Relaxed structures from a DFT study of these cases:
- an O vacancy with added 2 F near the interface of amorphous HfO2 on amorphous In3GaZn2O8
- an O vacancy near the interface of amorphous HfO2 on amorphous In3GaZn2O8

They can include metastable forms and reference structures, such as a clean host or a free molecule. Learned potentials proposed many of the starting structures, and made any amorphous part.

A periodic cell (F2Ga10Hf40In30O159Zn20), relaxed in r2SCAN:
261
Lattice="11 0 0 0 11 0 0 0 26.6804" pbc="T T T"
O 4.356 5.734 0.337
In 1.726 9.246 0.271
O 5.066 0.005 0.514
Ga 0.843 4.079 0.743
O 3.477 8.255 0.726
O 10.508 5.386 0.912
In 9.628 1.833 0.954
Zn 5.064 1.87 1.087
O 0.405 7.781 1.129
O 7.006 5.294 1.428
Zn 6.905 7.381 1.425
O 7.415 9.655 1.48
O 8.852 7.338 1.583
In 9.61 9.388 1.793
O 0.582 2.61 1.913
O 0.696 10.212 1.901
In 1.876 0.952 1.99
O 1.942 5.051 1.979
In 4.861 9.505 1.959
In 3.655 6.503 2.112
Zn 7.218 0.419 2.281
In 8.883 5.261 2.344
O 3.567 2.158 2.419
Ga 0.731 6.451 2.409
O 9.231 0.406 2.477
O 6.427 2.277 2.501
Zn 5.92 4.12 2.459
O 9.141 3.197 2.763
O 5.384 7.607 2.755
O 3.122 10.405 2.931
Zn 3.025 3.796 3.3
O 2.112 7.338 3.298
O 4.594 5.021 3.47
O 5.776 10.714 3.534
O 10.503 5.923 3.666
In 1.526 9.247 3.705
Zn 4.232 0.854 3.834
O 10.255 9.09 3.885
Zn 7.741 2.445 3.967
In 10.987 3.389 3.984
O 7.882 5.63 4.236
O 0.678 1.282 4.259
In 9.934 0.128 4.515
In 5.761 6.593 4.659
In 9.23 7.38 4.667
O 1.846 3.958 4.786
O 7.995 0.702 4.936
O 7.275 8.108 4.865
In 6.626 9.954 5.317
O 3.477 1.352 5.478
O 9.786 3.688 5.638
O 7.038 3.111 5.672
O 3.828 6.937 5.665
O 1.831 9.315 5.758
Ga 8.072 4.665 5.858
In 1.522 1.172 6.229
In 2.588 5.3 6.201
O 4.73 9.727 6.326
O 6.298 5.526 6.355
O 10.644 0.053 6.516
O 9.884 7.951 6.547
Ga 3.34 8.488 6.523
Ga 4.236 0.427 6.898
Zn 5.469 3.606 6.854
In 7.606 1.444 6.957
Zn 0.304 9.184 6.983
O 7.449 10.371 7.193
O 5.541 1.592 7.399
O 3.791 4.254 7.48
O 8.793 5.33 7.458
O 0.998 5.58 7.46
In 10.584 4.009 7.652
O 2.71 0.316 7.894
O 0.844 2.277 7.919
Ga 9.111 7.08 7.93
O 9.075 2.348 8.054
Zn 6.337 6.076 8.166
O 2.821 8.115 8.256
In 10.298 0.598 8.56
O 7.495 7.598 8.718
O 6.29 4.09 8.765
O 0.475 9.785 8.859
Zn 1.451 6.755 8.979
In 6.996 9.728 9.088
O 10.373 7.061 9.281
Zn 5.394 1.354 9.415
Zn 2.113 1.946 9.357
In 4.273 4.489 9.531
In 2.613 9.812 9.518
O 4.942 10.419 9.584
O 7.269 1.221 9.652
In 8.018 3.404 9.675
O 9.028 10.058 9.722
O 10.078 4.258 9.768
O 5.245 6.447 9.821
O 3.957 2.473 9.883
O 2.625 5.669 10.239
Ga 10.483 8.834 10.269
O 10.417 1.222 10.519
O 2.294 0.473 10.746
Ga 9.782 5.932 10.744
O 1.299 8.038 10.7
In 7.005 7.112 10.938
O 7.972 5.288 10.975
In 3.766 7.195 11.137
In 8.494 0.612 11.228
O 1.645 2.981 11.23
O 6.614 9.128 11.161
O 9.133 7.694 11.352
In 10.585 3.054 11.571
O 3.521 9.166 11.576
Ga 5.117 10.165 11.557
O 8.471 2.756 11.705
Zn 0.742 0.417 11.863
In 3.558 1.948 11.932
O 4.052 4.107 12.103
In 2.013 4.822 12.125
O 10.837 5.249 12.149
O 10.784 9.725 12.075
O 5.433 0.925 12.21
O 5.476 6.778 12.564
Zn 7.934 4.292 12.75
In 1.372 8.411 12.771
O 8.062 10.779 13.02
O 2.655 6.635 13.131
In 9.119 8.814 13.14
O 10.814 1.555 13.178
Ga 4.976 5.128 13.283
O 2.601 1.035 13.577
F 8.702 6.031 13.574
O 5.148 9.897 13.654
O 6.419 4.152 13.83
O 10.774 7.595 13.884
O 1.174 4.02 13.994
Zn 5.84 8.105 13.968
Hf 6.387 0.401 14.208
F 9.369 3.886 14.321
Hf 10.805 5.66 14.308
Zn 3.357 10.412 14.341
O 7.66 8.323 14.465
Zn 9.823 0.689 14.706
Hf 1.194 2.126 14.665
O 2.279 8.774 14.672
O 4.255 5.264 15.002
O 5.227 1.919 15.094
Hf 3.106 6.975 15.327
O 0.462 10.815 15.332
O 8.096 0.504 15.401
Zn 8.09 6.771 15.51
O 4.868 7.955 15.674
O 10.575 2.291 15.84
Hf 5.804 3.892 15.789
O 1.332 6.043 15.774
O 9.738 5.74 16.018
O 2.505 2.394 16.207
O 5.882 10.752 16.191
O 3.106 10.72 16.302
O 7.473 2.822 16.425
O 6.836 5.491 16.405
Hf 9.312 3.726 16.511
Hf 1.363 9.712 16.642
Hf 4.353 1.19 16.843
O 7.629 7.879 17.155
Hf 5.823 8.903 17.187
Hf 7.779 0.89 17.324
O 2.508 7.772 17.297
O 4.647 3.402 17.368
O 10.777 8.214 17.378
O 0.179 4.173 17.604
Hf 0.747 6.434 17.716
O 9.478 10.673 17.674
Hf 2.053 3.301 17.903
O 9.261 2.102 18.228
O 8.654 4.651 18.218
O 5.942 1.264 18.324
Hf 7.099 6.005 18.369
O 5.305 7.375 18.444
Hf 9.046 8.785 18.358
O 4.503 9.882 18.517
O 7.232 10.02 18.526
O 1.281 10.659 18.46
O 3.363 1.853 18.67
O 2.237 5.172 18.732
O 0.899 2.143 19.109
Hf 10.502 0.561 19.214
O 5.991 4.801 19.372
Hf 3.632 8.132 19.375
Hf 5.244 2.989 19.451
Hf 10.087 3.689 19.458
O 10.707 5.861 19.534
O 8.366 7.174 19.534
O 1.498 7.689 19.718
O 10.026 9.471 20.007
Hf 5.91 10.69 20.032
Hf 2.509 0.652 20.087
O 6.837 2.418 20.507
O 4.522 1.026 20.728
O 9.844 1.938 20.7
O 8.739 4.489 20.75
Hf 1.552 5.762 20.67
O 3.631 6.577 20.689
O 2.722 9.69 20.73
O 5.093 9.027 20.913
O 0.644 0.172 20.999
O 4.285 3.679 21.147
O 0.517 3.977 21.055
Hf 9.314 6.339 21.166
Hf 0.712 9.061 21.192
O 7.339 10.647 21.388
O 2.305 1.905 21.714
O 0.128 6.975 21.896
Hf 7.495 3.467 21.993
Hf 0.325 2.119 22.089
O 8.046 7.608 22.113
Hf 4.415 5.479 22.232
O 6.426 5.191 22.391
O 2.272 5.623 22.564
Hf 3.918 9.119 22.594
Hf 4.155 2.134 22.652
Hf 8.217 9.523 22.671
O 1.975 8.556 22.826
O 10.236 9.396 22.799
O 4.204 0.017 23.115
O 8.871 5.367 23.099
O 6.196 2.347 23.253
O 8.907 2.6 23.274
O 4.818 7.357 23.286
O 4.047 4.037 23.634
O 0.615 0.66 23.728
O 0.447 3.236 23.816
Hf 7.267 6.584 23.813
Hf 1.361 6.864 23.842
O 7.277 8.648 24.272
O 8.625 10.916 24.255
Hf 9.741 4.191 24.541
O 3.217 1.82 24.556
Hf 7.531 1.698 24.681
Hf 10.515 10.24 24.697
O 6.139 0.182 24.925
O 10.937 5.899 24.912
O 3.751 9.188 24.861
O 5.762 5.778 25.004
O 2.811 6.296 25.068
O 0.591 8.495 25.245
Hf 4.131 0.108 25.263
Hf 1.185 1.883 25.275
O 8.058 3.502 25.491
O 8.402 6.271 25.506
Hf 3.874 4.307 25.604
Hf 4.496 7.372 25.598
Hf 7.286 9.888 26.082
O 10.848 0.562 26.203
O 10.611 3.118 26.2
O 9.294 9.146 26.222
O 2.182 3.498 26.288
Zn 6.773 4.675 26.307
O 5.306 3.133 26.35
Hf 10.033 7.105 26.36
O 2.388 0.303 26.511
O 7.936 0.958 26.641
O 6.047 8.285 26.563

A periodic cell (F2Ga10Hf40In30O159Zn20), relaxed in r2SCAN:
261
Lattice="11 0 0 0 11 0 0 0 26.6804" pbc="T T T"
O 4.357 5.734 0.337
In 1.726 9.245 0.271
O 5.066 0.006 0.514
Ga 0.844 4.079 0.743
O 3.477 8.255 0.726
O 10.508 5.386 0.913
In 9.628 1.833 0.954
Zn 5.064 1.871 1.087
O 0.405 7.781 1.13
O 7.007 5.294 1.427
Zn 6.905 7.381 1.424
O 7.415 9.655 1.48
O 8.853 7.338 1.583
In 9.61 9.388 1.793
O 0.583 2.61 1.914
O 0.696 10.212 1.901
In 1.877 0.952 1.989
O 1.943 5.052 1.978
In 4.862 9.505 1.959
In 3.655 6.504 2.112
Zn 7.218 0.419 2.28
In 8.883 5.261 2.344
O 3.567 2.158 2.419
Ga 0.732 6.451 2.409
O 9.231 0.406 2.477
O 6.428 2.278 2.501
Zn 5.92 4.121 2.459
O 9.141 3.197 2.763
O 5.385 7.607 2.755
O 3.123 10.405 2.931
Zn 3.025 3.796 3.3
O 2.112 7.338 3.298
O 4.595 5.021 3.47
O 5.777 10.714 3.534
O 10.504 5.923 3.666
In 1.527 9.248 3.705
Zn 4.232 0.854 3.834
O 10.256 9.09 3.885
Zn 7.741 2.445 3.967
In 10.987 3.389 3.985
O 7.882 5.631 4.235
O 0.678 1.283 4.26
In 9.934 0.128 4.515
In 5.761 6.594 4.659
In 9.23 7.38 4.667
O 1.846 3.96 4.785
O 7.995 0.703 4.937
O 7.275 8.109 4.865
In 6.627 9.955 5.317
O 3.477 1.353 5.478
O 9.786 3.689 5.638
O 7.038 3.111 5.671
O 3.829 6.938 5.665
O 1.831 9.315 5.758
Ga 8.072 4.666 5.858
In 1.522 1.171 6.229
In 2.588 5.301 6.2
O 4.73 9.727 6.326
O 6.298 5.526 6.355
O 10.644 0.054 6.516
O 9.884 7.951 6.547
Ga 3.341 8.489 6.523
Ga 4.237 0.427 6.899
Zn 5.469 3.607 6.854
In 7.606 1.444 6.957
Zn 0.304 9.184 6.984
O 7.449 10.372 7.193
O 5.541 1.593 7.399
O 3.791 4.255 7.479
O 8.793 5.331 7.458
O 0.999 5.58 7.46
In 10.585 4.009 7.652
O 2.71 0.316 7.894
O 0.844 2.277 7.92
Ga 9.111 7.081 7.931
O 9.075 2.348 8.054
Zn 6.337 6.077 8.166
O 2.821 8.116 8.255
In 10.298 0.599 8.56
O 7.495 7.598 8.718
O 6.291 4.09 8.765
O 0.475 9.786 8.86
Zn 1.451 6.755 8.98
In 6.996 9.728 9.088
O 10.373 7.061 9.281
Zn 5.394 1.355 9.415
Zn 2.112 1.946 9.358
In 4.274 4.489 9.531
In 2.613 9.812 9.518
O 4.943 10.419 9.584
O 7.269 1.223 9.652
In 8.018 3.404 9.676
O 9.028 10.059 9.723
O 10.078 4.258 9.769
O 5.245 6.447 9.822
O 3.957 2.474 9.883
O 2.625 5.669 10.239
Ga 10.483 8.834 10.269
O 10.416 1.223 10.52
O 2.294 0.473 10.745
Ga 9.782 5.932 10.745
O 1.299 8.039 10.7
In 7.005 7.112 10.939
O 7.972 5.289 10.975
In 3.767 7.195 11.138
In 8.493 0.612 11.228
O 1.645 2.981 11.231
O 6.614 9.128 11.161
O 9.133 7.695 11.352
In 10.585 3.055 11.572
O 3.521 9.166 11.575
Ga 5.117 10.165 11.557
O 8.471 2.756 11.706
Zn 0.742 0.418 11.863
In 3.558 1.948 11.932
O 4.052 4.107 12.103
In 2.013 4.822 12.125
O 10.837 5.249 12.149
O 10.784 9.725 12.075
O 5.433 0.926 12.21
O 5.476 6.777 12.565
Zn 7.934 4.293 12.75
In 1.372 8.411 12.771
O 8.061 10.779 13.02
O 2.655 6.635 13.13
In 9.119 8.815 13.14
O 10.814 1.555 13.179
Ga 4.976 5.128 13.283
O 2.601 1.035 13.577
F 8.703 6.03 13.573
O 5.148 9.897 13.654
O 6.418 4.152 13.831
O 10.774 7.596 13.884
O 1.173 4.02 13.994
Zn 5.84 8.105 13.968
Hf 6.387 0.401 14.209
F 9.37 3.885 14.322
Hf 10.805 5.66 14.308
Zn 3.357 10.411 14.341
O 7.66 8.323 14.464
Zn 9.824 0.688 14.708
Hf 1.194 2.126 14.665
O 2.279 8.774 14.672
O 4.254 5.264 15.002
O 5.227 1.918 15.095
Hf 3.107 6.976 15.328
O 0.461 10.812 15.332
O 8.096 0.503 15.401
Zn 8.09 6.771 15.51
O 4.869 7.955 15.674
O 10.576 2.29 15.84
Hf 5.804 3.891 15.79
O 1.332 6.043 15.774
O 9.738 5.74 16.018
O 2.505 2.393 16.206
O 5.882 10.751 16.191
O 3.105 10.719 16.302
O 7.473 2.822 16.425
O 6.835 5.49 16.405
Hf 9.312 3.725 16.51
Hf 1.363 9.711 16.643
Hf 4.353 1.189 16.843
O 7.629 7.879 17.155
Hf 5.824 8.902 17.187
Hf 7.78 0.889 17.324
O 2.509 7.771 17.297
O 4.646 3.402 17.368
O 10.778 8.213 17.379
O 0.18 4.173 17.603
Hf 0.748 6.433 17.717
O 9.479 10.672 17.674
Hf 2.053 3.3 17.903
O 9.261 2.102 18.227
O 8.655 4.651 18.218
O 5.942 1.263 18.323
Hf 7.1 6.004 18.369
O 5.305 7.374 18.444
Hf 9.046 8.784 18.358
O 4.504 9.881 18.517
O 7.233 10.02 18.526
O 1.281 10.658 18.46
O 3.363 1.851 18.67
O 2.238 5.171 18.732
O 0.899 2.143 19.109
Hf 10.503 0.56 19.214
O 5.992 4.799 19.373
Hf 3.633 8.131 19.375
Hf 5.244 2.988 19.451
Hf 10.088 3.688 19.458
O 10.707 5.859 19.534
O 8.367 7.173 19.534
O 1.499 7.688 19.719
O 10.026 9.47 20.007
Hf 5.91 10.69 20.032
Hf 2.509 0.651 20.087
O 6.838 2.417 20.507
O 4.523 1.025 20.728
O 9.844 1.938 20.7
O 8.74 4.489 20.749
Hf 1.553 5.761 20.671
O 3.632 6.577 20.689
O 2.723 9.689 20.73
O 5.093 9.027 20.913
O 0.644 0.171 20.999
O 4.285 3.678 21.147
O 0.518 3.977 21.055
Hf 9.315 6.338 21.166
Hf 0.713 9.06 21.192
O 7.339 10.646 21.388
O 2.306 1.904 21.715
O 0.129 6.973 21.896
Hf 7.496 3.466 21.992
Hf 0.325 2.119 22.089
O 8.047 7.607 22.112
Hf 4.415 5.478 22.232
O 6.427 5.19 22.391
O 2.273 5.622 22.564
Hf 3.918 9.118 22.594
Hf 4.155 2.133 22.652
Hf 8.218 9.522 22.671
O 1.975 8.555 22.826
O 10.236 9.395 22.799
O 4.205 0.017 23.115
O 8.873 5.366 23.099
O 6.196 2.346 23.253
O 8.908 2.6 23.274
O 4.819 7.357 23.286
O 4.048 4.037 23.634
O 0.615 0.659 23.728
O 0.447 3.235 23.816
Hf 7.268 6.583 23.813
Hf 1.361 6.864 23.842
O 7.278 8.647 24.272
O 8.625 10.915 24.255
Hf 9.741 4.19 24.541
O 3.217 1.819 24.555
Hf 7.532 1.697 24.681
Hf 10.516 10.24 24.696
O 6.139 0.182 24.925
O 10.938 5.899 24.912
O 3.751 9.187 24.861
O 5.762 5.778 25.004
O 2.811 6.296 25.069
O 0.592 8.495 25.245
Hf 4.132 0.108 25.263
Hf 1.185 1.883 25.275
O 8.058 3.502 25.49
O 8.403 6.27 25.505
Hf 3.874 4.307 25.604
Hf 4.496 7.372 25.598
Hf 7.287 9.887 26.082
O 10.848 0.562 26.203
O 10.611 3.118 26.201
O 9.294 9.146 26.221
O 2.182 3.497 26.288
Zn 6.773 4.674 26.307
O 5.306 3.133 26.351
Hf 10.033 7.105 26.36
O 2.388 0.303 26.511
O 7.936 0.958 26.641
O 6.047 8.285 26.562

A periodic cell (F2Ga10Hf40In30O159Zn20, charge +2), relaxed in r2SCAN:
261
Lattice="11 0 0 0 11 0 0 0 26.6804" pbc="T T T"
O 7.909 0.952 0.015
In 1.724 9.246 0.282
O 4.367 5.724 0.354
O 5.065 0.003 0.535
Ga 0.845 4.076 0.748
O 3.47 8.249 0.746
O 10.509 5.383 0.928
In 9.637 1.829 0.968
Zn 5.046 1.876 1.08
O 0.4 7.782 1.149
O 7.004 5.307 1.449
Zn 6.922 7.407 1.455
O 7.437 9.626 1.491
O 8.862 7.334 1.639
In 9.641 9.385 1.81
O 0.575 2.613 1.924
O 0.718 10.2 1.936
In 1.872 0.948 2.022
O 1.945 5.036 1.999
In 4.842 9.496 1.97
In 3.66 6.493 2.123
Zn 7.216 0.431 2.188
O 3.561 2.16 2.41
In 8.882 5.24 2.352
Ga 0.738 6.444 2.416
O 9.226 0.395 2.488
O 6.401 2.269 2.534
Zn 5.913 4.117 2.452
O 9.127 3.181 2.801
O 5.386 7.603 2.77
O 3.136 10.41 2.98
Zn 3.022 3.785 3.307
O 2.121 7.312 3.325
O 4.598 5.009 3.498
O 5.815 10.714 3.503
O 10.521 5.883 3.675
Zn 4.289 0.877 3.805
In 1.563 9.226 3.751
O 10.29 9.094 3.914
Zn 7.718 2.397 3.99
In 10.99 3.415 3.973
O 0.693 1.298 4.25
O 7.905 5.602 4.268
In 9.954 0.137 4.526
In 5.795 6.57 4.649
In 9.251 7.372 4.643
O 1.862 3.904 4.83
O 7.293 8.08 4.865
O 8.02 0.698 4.978
In 6.651 9.939 5.282
O 3.55 1.413 5.449
O 7.099 3.073 5.741
O 9.84 3.715 5.676
O 3.905 6.925 5.721
O 1.872 9.207 5.814
Ga 8.125 4.637 5.879
In 1.573 1.285 6.188
In 2.662 5.286 6.17
O 4.749 9.745 6.309
O 6.317 5.479 6.364
O 10.71 0.084 6.524
O 9.914 7.913 6.529
Ga 3.41 8.47 6.581
Zn 5.519 3.582 6.829
Ga 4.272 0.452 6.861
In 7.638 1.365 7.039
Zn 0.296 9.194 6.953
O 7.465 10.294 7.163
O 5.562 1.606 7.445
O 1.079 5.611 7.438
O 3.845 4.215 7.462
O 8.792 5.297 7.53
In 10.665 4.048 7.641
O 2.725 0.379 7.823
O 0.886 2.331 7.91
Ga 9.128 7.091 7.928
O 9.109 2.327 8.106
Zn 6.376 6.132 8.132
O 3.001 8.094 8.386
In 10.405 0.614 8.575
O 6.324 4.061 8.735
O 7.541 7.602 8.726
O 0.57 9.771 8.839
Zn 1.431 6.737 8.978
In 7.049 9.706 9.093
O 10.42 7.094 9.245
Zn 2.118 2.062 9.377
In 2.665 9.942 9.432
Zn 5.427 1.33 9.479
In 8.148 3.658 9.521
In 4.363 4.47 9.523
O 7.243 0.885 9.553
O 4.869 10.392 9.582
O 9.138 10.058 9.711
O 10.184 4.348 9.764
O 5.366 6.411 9.78
O 3.998 2.474 9.891
O 2.71 5.65 10.17
Ga 10.565 8.851 10.257
O 10.522 1.24 10.546
O 2.306 0.535 10.696
In 3.77 7.384 10.676
O 1.347 7.924 10.677
Ga 9.853 6.01 10.768
O 8.043 5.328 11.069
In 7.01 7.114 11.128
O 6.591 9.138 11.141
In 8.54 0.599 11.19
O 1.647 3.005 11.212
O 9.188 7.735 11.315
O 8.453 2.718 11.368
In 10.574 3.149 11.612
O 3.461 9.179 11.602
Ga 5.082 10.166 11.563
Zn 0.824 0.465 11.893
In 3.553 1.979 11.952
O 5.412 0.947 12.119
O 4.102 4.096 12.137
In 2.101 4.854 12.066
O 0.036 5.414 12.071
O 10.937 9.709 12.052
O 5.175 6.896 12.441
Zn 7.691 3.931 12.635
In 1.402 8.325 12.766
O 8.231 10.697 13.034
O 10.723 1.534 13.113
In 9.181 8.8 13.126
Ga 4.896 5.279 13.28
O 2.354 6.515 13.41
O 2.448 0.948 13.47
F 9.493 4.175 13.517
O 5.162 9.984 13.626
F 7.525 2.119 13.708
O 7.587 7.668 13.839
O 1.224 3.903 13.927
O 6.457 4.546 13.871
O 10.694 7.545 13.885
Zn 5.743 8.158 13.89
Hf 6.391 0.541 14.246
Hf 0.011 5.596 14.267
Zn 3.342 10.39 14.33
Zn 9.569 0.811 14.506
Hf 1.11 2.03 14.7
O 2.193 8.802 14.726
O 4.201 5.295 15.032
O 5.079 1.97 15.054
O 0.386 0.009 15.375
Zn 7.921 6.664 15.408
Hf 3.042 6.984 15.396
O 8.065 0.237 15.481
O 10.286 2.448 15.542
O 9.518 5.539 15.617
O 4.838 8.007 15.624
Hf 5.716 3.905 15.749
O 1.287 6.01 15.922
O 2.375 2.394 16.222
O 5.804 10.828 16.196
O 3.045 10.766 16.272
O 7.382 2.755 16.391
O 6.787 5.434 16.479
Hf 9.152 3.776 16.569
Hf 1.28 9.803 16.612
Hf 4.299 1.221 16.862
O 7.609 7.937 16.982
Hf 5.771 8.945 17.165
Hf 7.744 0.873 17.349
O 10.753 8.22 17.349
O 4.608 3.411 17.354
O 2.524 7.802 17.356
O 0.091 4.135 17.582
O 9.459 10.68 17.714
Hf 1.974 3.322 17.924
Hf 0.823 6.544 17.856
O 9.223 2.114 18.217
O 5.902 1.269 18.347
O 8.624 4.715 18.253
Hf 9.005 8.782 18.317
Hf 7.007 6.042 18.397
O 5.305 7.412 18.434
O 4.464 9.905 18.512
O 7.188 10.009 18.501
O 1.247 10.688 18.455
O 3.316 1.877 18.678
O 2.209 5.15 18.791
O 0.85 2.155 19.134
Hf 10.463 0.558 19.249
O 5.945 4.814 19.399
Hf 3.616 8.159 19.408
Hf 5.2 2.995 19.465
Hf 10.06 3.695 19.476
O 8.321 7.203 19.501
O 10.692 5.871 19.552
O 1.483 7.675 19.72
O 10.018 9.433 19.985
Hf 5.879 10.703 20.036
Hf 2.476 0.662 20.099
O 6.8 2.428 20.512
O 4.487 1.03 20.733
O 9.8 1.949 20.715
Hf 1.53 5.744 20.733
O 3.61 6.588 20.709
O 2.683 9.692 20.731
O 8.713 4.508 20.762
O 5.058 9.038 20.911
O 0.606 0.17 21.015
O 0.486 3.977 21.076
O 4.252 3.68 21.163
Hf 9.285 6.361 21.163
Hf 0.675 9.063 21.212
O 7.328 10.645 21.369
O 2.274 1.901 21.733
O 0.109 6.973 21.909
Hf 7.481 3.459 22
Hf 0.291 2.115 22.114
O 8.016 7.621 22.109
Hf 4.409 5.481 22.247
O 6.419 5.187 22.403
O 2.264 5.62 22.604
Hf 3.894 9.117 22.613
Hf 4.132 2.134 22.667
Hf 8.19 9.535 22.68
O 1.953 8.556 22.838
O 10.207 9.403 22.805
O 4.194 0.014 23.127
O 8.873 5.386 23.111
O 6.184 2.342 23.267
O 8.892 2.603 23.292
O 4.802 7.361 23.296
O 4.044 4.037 23.649
O 0.593 0.658 23.744
O 0.438 3.234 23.83
Hf 7.264 6.582 23.821
Hf 1.355 6.87 23.878
O 7.264 8.645 24.284
O 8.602 10.918 24.285
O 3.206 1.816 24.568
Hf 9.732 4.19 24.552
Hf 7.506 1.709 24.707
Hf 10.498 10.238 24.713
O 6.128 0.181 24.945
O 10.93 5.898 24.933
O 3.738 9.184 24.877
O 5.757 5.783 25.011
O 2.804 6.3 25.102
Hf 4.122 0.105 25.276
Hf 1.178 1.878 25.29
O 0.582 8.494 25.261
O 8.057 3.502 25.519
O 8.391 6.272 25.53
Hf 3.875 4.303 25.618
Hf 4.493 7.371 25.612
Hf 7.283 9.874 26.081
O 10.839 0.552 26.224
O 10.608 3.114 26.212
O 9.289 9.135 26.237
O 5.32 3.129 26.349
O 2.182 3.494 26.297
Zn 6.779 4.699 26.319
Hf 10.029 7.099 26.375
O 2.384 0.301 26.529
O 6.043 8.287 26.587
